Relaxed structures from a DFT study of interstitial B at the prismatic ⟨a⟩ edge dislocation in Ru (P63/mmc)

They can include metastable forms and reference structures, such as a clean host or a free molecule. Learned potentials proposed many of the starting structures, and made any amorphous part.

The defect in the dipole's cell (BRu648), relaxed in PBEsol with the first 428 atoms held:
649
Lattice="36.5623 0 0 1.2785 27.9945 0 0 0 8.4954" pbc="T T T"
Ru 30.333 1.317 0.001
Ru 33.139 1.44 0.001
Ru 16.396 1.511 0.001
Ru 13.59 1.647 0.001
Ru 35.95 1.571 0.001
Ru 2.203 1.706 0.001
Ru 5.069 1.844 0.001
Ru 10.767 1.772 0.001
Ru 7.897 1.909 0.001
Ru 26.142 3.534 0.001
Ru 20.654 3.629 0.001
Ru 28.887 3.576 0.001
Ru 17.89 3.741 0.001
Ru 31.65 3.666 0.001
Ru 34.426 3.784 0.001
Ru 0.657 3.914 0.001
Ru 15.121 3.865 0.001
Ru 12.313 3.998 0.001
Ru 3.474 4.056 0.001
Ru 9.509 4.143 0.001
Ru 6.395 4.243 0.001
Ru 22.066 5.915 0.001
Ru 24.777 5.869 0.001
Ru 27.488 5.876 0.001
Ru 30.207 5.932 0.001
Ru 19.352 6 0.001
Ru 32.933 6.026 0.001
Ru 16.627 6.112 0.001
Ru 35.669 6.143 0.001
Ru 13.882 6.231 0.001
Ru 1.887 6.271 0.001
Ru 4.671 6.44 0
Ru 8.126 6.424 0.002
Ru 11.076 6.373 0.001
Ru 23.445 8.224 0.001
Ru 26.122 8.202 0.002
Ru 28.802 8.229 0.001
Ru 20.774 8.295 0.001
Ru 31.477 8.304 0.001
Ru 18.115 8.397 0.001
Ru 34.137 8.417 0.001
Ru 15.479 8.521 0.001
Ru 36.764 8.554 0.001
Ru 2.775 8.739 0.001
Ru 12.884 8.674 0.001
Ru 5.314 8.927 0
Ru 10.343 8.872 0.001
Ru 7.816 8.973 0
Ru 27.44 10.544 0.001
Ru 22.142 10.601 0.001
Ru 30.089 10.6 0.002
Ru 19.509 10.702 0.001
Ru 32.725 10.705 0.001
Ru 16.89 10.828 0.001
Ru 35.343 10.842 0.001
Ru 1.378 11.002 0.001
Ru 14.286 10.968 0.001
Ru 11.699 11.111 0
Ru 3.963 11.15 0
Ru 9.12 11.232 0
Ru 6.54 11.268 0
Ru 33.964 13.14 0.001
Ru 15.657 13.281 0.001
Ru 36.562 13.297 0.001
Ru 2.6 13.446 0.001
Ru 13.059 13.422 0.001
Ru 10.453 13.534 0
Ru 5.211 13.555 0
Ru 7.834 13.588 0
Ru 35.2 15.591 0.001
Ru 1.245 15.732 0.001
Ru 14.404 15.726 0.001
Ru 3.868 15.844 0.001
Ru 11.784 15.834 0.001
Ru 6.508 15.903 0
Ru 9.151 15.898 0
Ru 36.43 18.025 0.001
Ru 2.503 18.141 0.001
Ru 13.133 18.141 0.001
Ru 5.159 18.216 0.001
Ru 7.822 18.243 0
Ru 10.483 18.217 0.001
Ru 1.092 20.422 0.001
Ru 3.776 20.514 0.001
Ru 11.845 20.524 0.001
Ru 6.469 20.566 0.001
Ru 9.158 20.57 0.001
Ru 36.162 22.677 0.001
Ru 2.343 22.786 0.001
Ru 13.249 22.813 0.001
Ru 5.077 22.868 0.001
Ru 7.804 22.904 0.001
Ru 10.526 22.884 0.001
Ru 34.643 24.894 0.001
Ru 37.432 25.022 0.001
Ru 3.651 25.136 0.001
Ru 14.694 25.067 0.001
Ru 6.417 25.216 0.001
Ru 9.171 25.229 0.001
Ru 11.925 25.176 0.001
Ru 35.924 27.229 0.001
Ru 2.173 27.36 0.001
Ru 13.38 27.418 0.001
Ru 4.981 27.483 0.001
Ru 10.567 27.534 0.001
Ru 7.786 27.562 0.001
Ru 31.766 0.639 2.125
Ru 14.957 0.839 2.125
Ru 34.579 0.771 2.125
Ru 0.827 0.902 2.125
Ru 3.659 1.037 2.125
Ru 12.157 0.965 2.125
Ru 6.496 1.134 2.125
Ru 9.307 1.102 2.125
Ru 27.522 2.782 2.125
Ru 19.245 2.928 2.125
Ru 30.288 2.863 2.125
Ru 16.472 3.05 2.125
Ru 33.07 2.978 2.125
Ru 35.86 3.106 2.125
Ru 2.108 3.243 2.125
Ru 13.678 3.187 2.125
Ru 10.872 3.315 2.124
Ru 4.968 3.399 2.125
Ru 7.934 3.515 2.124
Ru 23.413 5.112 2.125
Ru 26.134 5.093 2.125
Ru 28.861 5.13 2.125
Ru 20.689 5.183 2.125
Ru 31.595 5.213 2.125
Ru 17.957 5.288 2.125
Ru 34.339 5.323 2.125
Ru 0.541 5.446 2.125
Ru 15.217 5.404 2.125
Ru 12.43 5.527 2.125
Ru 3.346 5.568 2.125
Ru 6.318 5.638 2.125
Ru 9.603 5.611 2.124
Ru 24.779 7.427 2.125
Ru 27.469 7.432 2.125
Ru 22.092 7.472 2.125
Ru 30.161 7.484 2.125
Ru 19.414 7.556 2.125
Ru 32.845 7.577 2.125
Ru 16.748 7.666 2.125
Ru 35.508 7.695 2.125
Ru 1.57 7.84 2.125
Ru 14.112 7.795 2.125
Ru 4.108 8.04 2.125
Ru 6.596 8.019 2.122
Ru 11.534 7.96 2.124
Ru 9.025 8.075 2.125
Ru 23.453 9.779 2.125
Ru 26.115 9.755 2.125
Ru 28.778 9.782 2.125
Ru 20.803 9.855 2.125
Ru 31.433 9.858 2.125
Ru 18.169 9.961 2.125
Ru 34.069 9.974 2.125
Ru 15.552 10.085 2.125
Ru 36.681 10.11 2.125
Ru 12.957 10.219 2.124
Ru 2.706 10.267 2.124
Ru 5.28 10.43 2.124
Ru 10.38 10.374 2.124
Ru 7.823 10.495 2.124
Ru 32.691 12.267 2.125
Ru 16.926 12.399 2.125
Ru 35.298 12.409 2.125
Ru 14.328 12.541 2.125
Ru 1.331 12.571 2.125
Ru 3.927 12.704 2.124
Ru 11.735 12.678 2.124
Ru 6.529 12.803 2.124
Ru 9.135 12.777 2.124
Ru 33.936 14.703 2.125
Ru 15.679 14.852 2.125
Ru 36.534 14.86 2.125
Ru 2.579 14.997 2.124
Ru 13.073 14.981 2.124
Ru 5.198 15.096 2.124
Ru 7.83 15.126 2.124
Ru 10.457 15.081 2.124
Ru 35.156 17.157 2.125
Ru 1.212 17.295 2.125
Ru 14.427 17.294 2.125
Ru 3.847 17.399 2.124
Ru 11.796 17.395 2.124
Ru 6.497 17.454 2.124
Ru 9.149 17.451 2.124
Ru 36.362 19.583 2.125
Ru 2.46 19.695 2.125
Ru 13.163 19.7 2.124
Ru 5.136 19.769 2.124
Ru 7.815 19.795 2.124
Ru 10.493 19.772 2.124
Ru 1.005 21.973 2.125
Ru 3.73 22.066 2.125
Ru 6.45 22.121 2.124
Ru 9.16 22.127 2.124
Ru 11.872 22.081 2.124
Ru 36.076 24.216 2.125
Ru 2.289 24.333 2.125
Ru 5.052 24.422 2.124
Ru 10.537 24.442 2.125
Ru 13.284 24.367 2.125
Ru 7.796 24.463 2.124
Ru 34.553 26.429 2.125
Ru 14.748 26.611 2.125
Ru 37.363 26.559 2.125
Ru 3.606 26.682 2.125
Ru 11.949 26.733 2.125
Ru 6.4 26.777 2.125
Ru 9.174 26.795 2.124
Ru 30.333 1.317 4.249
Ru 33.139 1.44 4.249
Ru 16.396 1.511 4.249
Ru 13.59 1.647 4.249
Ru 35.95 1.571 4.249
Ru 2.203 1.706 4.249
Ru 5.069 1.844 4.248
Ru 10.767 1.772 4.249
Ru 7.897 1.909 4.248
Ru 26.142 3.534 4.249
Ru 20.654 3.629 4.249
Ru 28.887 3.576 4.249
Ru 17.89 3.741 4.249
Ru 31.65 3.666 4.249
Ru 34.426 3.784 4.249
Ru 0.657 3.914 4.249
Ru 15.121 3.864 4.249
Ru 12.313 3.998 4.249
Ru 3.474 4.056 4.248
Ru 9.509 4.143 4.249
Ru 6.395 4.243 4.249
Ru 22.066 5.915 4.249
Ru 24.777 5.869 4.249
Ru 27.488 5.876 4.249
Ru 30.207 5.932 4.249
Ru 19.352 6 4.249
Ru 32.933 6.026 4.249
Ru 16.627 6.112 4.249
Ru 35.669 6.143 4.249
Ru 13.882 6.231 4.248
Ru 1.887 6.271 4.248
Ru 4.671 6.439 4.248
Ru 8.126 6.424 4.25
Ru 11.076 6.373 4.249
Ru 23.445 8.224 4.249
Ru 26.122 8.202 4.249
Ru 28.802 8.229 4.249
Ru 20.774 8.295 4.249
Ru 31.477 8.304 4.249
Ru 18.115 8.397 4.249
Ru 34.137 8.417 4.249
Ru 15.479 8.521 4.249
Ru 36.764 8.554 4.249
Ru 2.775 8.739 4.248
Ru 12.884 8.674 4.248
Ru 5.314 8.927 4.248
Ru 10.343 8.872 4.249
Ru 7.816 8.973 4.247
Ru 27.44 10.544 4.249
Ru 22.142 10.601 4.249
Ru 30.089 10.6 4.249
Ru 19.509 10.702 4.249
Ru 32.725 10.705 4.249
Ru 16.89 10.828 4.249
Ru 35.343 10.842 4.249
Ru 1.378 11.002 4.248
Ru 14.286 10.968 4.249
Ru 11.699 11.111 4.248
Ru 3.963 11.15 4.248
Ru 9.12 11.232 4.248
Ru 6.54 11.268 4.248
Ru 33.964 13.14 4.249
Ru 15.657 13.281 4.249
Ru 36.562 13.297 4.249
Ru 2.6 13.446 4.248
Ru 13.059 13.422 4.248
Ru 10.453 13.534 4.248
Ru 5.211 13.555 4.248
Ru 7.834 13.588 4.248
Ru 35.2 15.591 4.249
Ru 1.245 15.732 4.248
Ru 14.404 15.726 4.248
Ru 3.868 15.844 4.248
Ru 11.784 15.834 4.248
Ru 6.508 15.903 4.248
Ru 9.151 15.898 4.248
Ru 36.43 18.025 4.249
Ru 2.503 18.141 4.248
Ru 13.133 18.141 4.248
Ru 5.159 18.216 4.248
Ru 7.822 18.243 4.248
Ru 10.483 18.217 4.248
Ru 1.092 20.422 4.249
Ru 3.776 20.514 4.248
Ru 11.845 20.524 4.248
Ru 6.469 20.566 4.248
Ru 9.158 20.57 4.248
Ru 36.162 22.677 4.249
Ru 2.343 22.786 4.249
Ru 13.249 22.813 4.248
Ru 5.077 22.868 4.248
Ru 7.804 22.904 4.248
Ru 10.526 22.884 4.248
Ru 34.643 24.894 4.249
Ru 37.432 25.022 4.249
Ru 3.651 25.136 4.249
Ru 14.694 25.067 4.249
Ru 6.417 25.216 4.248
Ru 9.171 25.229 4.248
Ru 11.925 25.176 4.248
Ru 35.924 27.229 4.249
Ru 2.173 27.36 4.249
Ru 13.38 27.418 4.249
Ru 4.981 27.483 4.249
Ru 10.567 27.534 4.248
Ru 7.786 27.562 4.248
Ru 31.766 0.639 6.373
Ru 14.957 0.839 6.372
Ru 34.579 0.771 6.373
Ru 0.827 0.902 6.372
Ru 3.659 1.037 6.372
Ru 12.157 0.965 6.373
Ru 6.496 1.134 6.372
Ru 9.307 1.102 6.372
Ru 27.522 2.782 6.373
Ru 19.245 2.928 6.373
Ru 30.288 2.863 6.373
Ru 16.472 3.05 6.373
Ru 33.07 2.978 6.373
Ru 35.86 3.106 6.372
Ru 2.108 3.243 6.372
Ru 13.678 3.187 6.373
Ru 10.872 3.315 6.372
Ru 4.968 3.399 6.372
Ru 7.934 3.515 6.372
Ru 23.413 5.112 6.373
Ru 26.134 5.093 6.373
Ru 28.861 5.13 6.373
Ru 20.689 5.183 6.373
Ru 31.595 5.213 6.373
Ru 17.957 5.288 6.373
Ru 34.339 5.323 6.372
Ru 0.541 5.446 6.372
Ru 15.217 5.404 6.373
Ru 12.43 5.527 6.373
Ru 3.346 5.568 6.373
Ru 6.318 5.638 6.373
Ru 9.602 5.611 6.372
Ru 24.779 7.427 6.373
Ru 27.469 7.432 6.373
Ru 22.092 7.472 6.373
Ru 30.161 7.484 6.373
Ru 19.414 7.556 6.373
Ru 32.845 7.577 6.372
Ru 16.748 7.666 6.373
Ru 35.508 7.695 6.373
Ru 1.57 7.84 6.373
Ru 14.112 7.795 6.372
Ru 4.108 8.04 6.372
Ru 6.596 8.019 6.37
Ru 11.534 7.96 6.372
Ru 9.025 8.075 6.372
Ru 23.453 9.779 6.373
Ru 26.115 9.755 6.373
Ru 28.778 9.782 6.373
Ru 20.803 9.855 6.373
Ru 31.433 9.858 6.373
Ru 18.169 9.961 6.373
Ru 34.069 9.974 6.373
Ru 15.552 10.085 6.372
Ru 36.681 10.11 6.372
Ru 12.957 10.219 6.372
Ru 2.706 10.267 6.372
Ru 5.28 10.43 6.371
Ru 10.38 10.374 6.372
Ru 7.823 10.495 6.371
Ru 32.691 12.267 6.373
Ru 16.926 12.399 6.372
Ru 35.298 12.409 6.372
Ru 14.328 12.541 6.372
Ru 1.331 12.571 6.372
Ru 3.927 12.704 6.372
Ru 11.735 12.678 6.372
Ru 6.529 12.803 6.371
Ru 9.135 12.777 6.371
Ru 33.936 14.703 6.373
Ru 15.679 14.852 6.372
Ru 36.534 14.86 6.372
Ru 2.579 14.997 6.372
Ru 13.073 14.981 6.372
Ru 5.198 15.096 6.371
Ru 7.83 15.126 6.372
Ru 10.457 15.081 6.371
Ru 35.156 17.157 6.373
Ru 1.212 17.295 6.372
Ru 14.427 17.294 6.372
Ru 3.847 17.399 6.372
Ru 11.796 17.395 6.372
Ru 6.497 17.454 6.372
Ru 9.149 17.451 6.372
Ru 36.362 19.583 6.372
Ru 2.46 19.695 6.372
Ru 13.163 19.7 6.372
Ru 5.136 19.769 6.372
Ru 7.815 19.795 6.372
Ru 10.493 19.772 6.372
Ru 1.005 21.973 6.372
Ru 3.73 22.066 6.372
Ru 6.45 22.121 6.372
Ru 9.16 22.127 6.372
Ru 11.872 22.081 6.372
Ru 36.076 24.216 6.373
Ru 2.289 24.333 6.372
Ru 5.052 24.422 6.372
Ru 10.537 24.442 6.372
Ru 13.284 24.367 6.372
Ru 7.796 24.463 6.372
Ru 34.553 26.429 6.373
Ru 14.748 26.611 6.372
Ru 37.363 26.559 6.372
Ru 3.606 26.682 6.372
Ru 11.949 26.733 6.372
Ru 6.4 26.777 6.372
Ru 9.174 26.795 6.372
Ru 21.998 1.247 0.001
Ru 24.768 1.192 0.001
Ru 27.541 1.22 0.002
Ru 19.198 1.379 0.001
Ru 23.401 3.548 0.001
Ru 24.788 10.543 0.002
Ru 23.476 12.908 0.002
Ru 26.107 12.87 0.001
Ru 28.738 12.906 0.001
Ru 20.86 13.008 0.002
Ru 31.356 13.007 0.001
Ru 18.255 13.138 0.001
Ru 24.794 15.207 0.002
Ru 27.405 15.201 -0.001
Ru 22.193 15.304 0.002
Ru 30.006 15.3 0
Ru 19.602 15.445 0.002
Ru 32.601 15.435 0.001
Ru 17.007 15.592 0.001
Ru 26.091 17.489 0.001
Ru 23.535 17.601 0.001
Ru 28.644 17.593 0.001
Ru 31.222 17.742 0.001
Ru 18.372 17.903 0
Ru 33.813 17.889 0.001
Ru 15.762 18.032 0.001
Ru 22.363 20.014 0.021
Ru 19.799 20.192 0.004
Ru 17.175 20.327 0.002
Ru 34.991 20.302 0.002
Ru 14.518 20.439 0.001
Ru 27.84 22.344 0.012
Ru 30.644 22.441 0.004
Ru 21.458 22.458 0.012
Ru 18.701 22.593 0.007
Ru 33.427 22.553 0.003
Ru 15.969 22.708 0.002
Ru 26.07 24.42 0.005
Ru 29.047 24.649 0.01
Ru 20.258 24.808 0.003
Ru 31.86 24.765 0.002
Ru 17.463 24.947 0.001
Ru 24.651 26.858 0.003
Ru 27.451 26.852 0
Ru 30.312 26.982 0.007
Ru 33.122 27.103 0.002
Ru 18.98 27.158 0.002
Ru 16.176 27.293 0.001
Ru 24.882 19.92 0.051
Ru 23.382 0.44 2.125
Ru 26.151 0.427 2.125
Ru 28.967 0.526 2.125
Ru 20.568 0.564 2.125
Ru 17.768 0.702 2.125
Ru 22.017 2.811 2.125
Ru 24.769 2.762 2.125
Ru 24.786 12.096 2.125
Ru 27.43 12.096 2.125
Ru 22.15 12.157 2.125
Ru 30.068 12.157 2.125
Ru 19.53 12.263 2.125
Ru 26.101 14.407 2.125
Ru 28.725 14.447 2.126
Ru 23.478 14.453 2.125
Ru 20.871 14.565 2.125
Ru 31.334 14.558 2.125
Ru 18.274 14.707 2.125
Ru 27.389 16.733 2.125
Ru 24.804 16.751 2.124
Ru 22.222 16.867 2.125
Ru 29.964 16.859 2.126
Ru 19.638 17.018 2.124
Ru 32.553 17 2.125
Ru 17.039 17.162 2.125
Ru 26.117 19.006 2.127
Ru 23.569 19.099 2.124
Ru 28.614 19.081 2.126
Ru 21.028 19.302 2.124
Ru 31.148 19.278 2.125
Ru 33.73 19.446 2.125
Ru 18.44 19.466 2.125
Ru 15.813 19.596 2.125
Ru 22.836 21.6 2.125
Ru 25.885 21.571 2.106
Ru 29.357 21.55 2.126
Ru 32.085 21.732 2.125
Ru 20.03 21.755 2.125
Ru 17.299 21.882 2.124
Ru 34.846 21.851 2.125
Ru 14.578 21.995 2.124
Ru 24.435 23.794 2.124
Ru 27.651 23.765 2.126
Ru 21.629 23.992 2.124
Ru 30.492 23.96 2.126
Ru 18.815 24.133 2.124
Ru 33.304 24.086 2.125
Ru 16.044 24.256 2.125
Ru 26.057 26.043 2.126
Ru 23.193 26.19 2.125
Ru 28.899 26.172 2.126
Ru 20.351 26.344 2.125
Ru 31.758 26.3 2.125
Ru 17.544 26.485 2.125
Ru 21.998 1.247 4.249
Ru 24.768 1.192 4.249
Ru 27.541 1.221 4.248
Ru 19.199 1.379 4.249
Ru 23.402 3.548 4.249
Ru 24.788 10.543 4.249
Ru 23.476 12.908 4.248
Ru 26.106 12.87 4.249
Ru 28.738 12.907 4.25
Ru 20.86 13.008 4.249
Ru 31.356 13.007 4.249
Ru 18.255 13.138 4.249
Ru 24.794 15.207 4.248
Ru 22.193 15.304 4.248
Ru 19.602 15.445 4.247
Ru 32.601 15.435 4.249
Ru 17.007 15.592 4.248
Ru 26.091 17.49 4.249
Ru 23.535 17.6 4.249
Ru 18.372 17.903 4.249
Ru 33.813 17.889 4.249
Ru 15.762 18.032 4.248
Ru 24.88 19.922 4.194
Ru 22.361 20.013 4.228
Ru 19.798 20.192 4.245
Ru 17.175 20.327 4.247
Ru 34.991 20.302 4.248
Ru 14.517 20.439 4.248
Ru 27.832 22.342 4.242
Ru 30.644 22.441 4.247
Ru 21.457 22.458 4.236
Ru 18.701 22.593 4.242
Ru 33.427 22.553 4.248
Ru 15.969 22.709 4.247
Ru 26.068 24.421 4.246
Ru 29.046 24.648 4.241
Ru 20.258 24.808 4.247
Ru 31.86 24.765 4.248
Ru 17.463 24.946 4.248
Ru 24.651 26.859 4.247
Ru 30.311 26.982 4.243
Ru 33.122 27.103 4.249
Ru 18.98 27.157 4.247
Ru 16.176 27.293 4.248
Ru 27.404 15.201 4.251
Ru 30.006 15.3 4.25
Ru 28.643 17.592 4.251
Ru 31.222 17.742 4.25
Ru 20.96 17.762 4.253
Ru 27.309 19.925 4.267
Ru 29.808 19.987 4.254
Ru 32.363 20.164 4.252
Ru 24.354 22.326 4.301
Ru 23.081 24.647 4.254
Ru 27.451 26.852 4.251
Ru 21.799 27.01 4.252
Ru 23.381 0.44 6.373
Ru 26.154 0.432 6.373
Ru 28.971 0.528 6.373
Ru 20.57 0.565 6.373
Ru 17.767 0.702 6.372
Ru 22.017 2.81 6.373
Ru 24.768 2.762 6.373
Ru 24.786 12.095 6.373
Ru 27.43 12.097 6.373
Ru 22.15 12.157 6.373
Ru 30.068 12.157 6.373
Ru 19.529 12.262 6.373
Ru 23.476 14.449 6.373
Ru 26.099 14.407 6.373
Ru 28.723 14.45 6.373
Ru 20.871 14.566 6.373
Ru 31.333 14.56 6.373
Ru 18.274 14.707 6.373
Ru 24.79 16.743 6.372
Ru 27.375 16.75 6.373
Ru 22.21 16.852 6.373
Ru 29.959 16.862 6.373
Ru 19.629 17.015 6.372
Ru 32.552 17.002 6.373
Ru 17.036 17.161 6.373
Ru 26.062 19.001 6.372
Ru 23.548 19.111 6.371
Ru 28.594 19.105 6.373
Ru 21.027 19.322 6.373
Ru 31.143 19.281 6.373
Ru 33.729 19.446 6.373
Ru 18.438 19.467 6.372
Ru 15.812 19.597 6.372
B 24.603 21.037 6.37
Ru 22.637 21.591 6.371
Ru 26.527 21.573 6.385
Ru 29.377 21.581 6.373
Ru 32.106 21.735 6.373
Ru 19.97 21.757 6.372
Ru 17.289 21.886 6.372
Ru 34.847 21.852 6.373
Ru 14.576 21.995 6.372
Ru 24.489 23.807 6.373
Ru 27.725 23.847 6.373
Ru 21.605 23.993 6.372
Ru 30.494 23.97 6.373
Ru 18.812 24.133 6.372
Ru 33.309 24.088 6.373
Ru 16.042 24.256 6.372
Ru 26.053 26.044 6.373
Ru 23.204 26.178 6.372
Ru 28.931 26.197 6.373
Ru 20.341 26.349 6.372
Ru 31.755 26.304 6.373
Ru 17.543 26.487 6.372
Ru 24.346 22.329 8.446
Ru 20.96 17.762 8.491
Ru 27.308 19.922 8.483
Ru 29.807 19.988 8.492
Ru 32.362 20.165 8.494
Ru 23.08 24.649 8.492
Ru 21.798 27.01 8.493
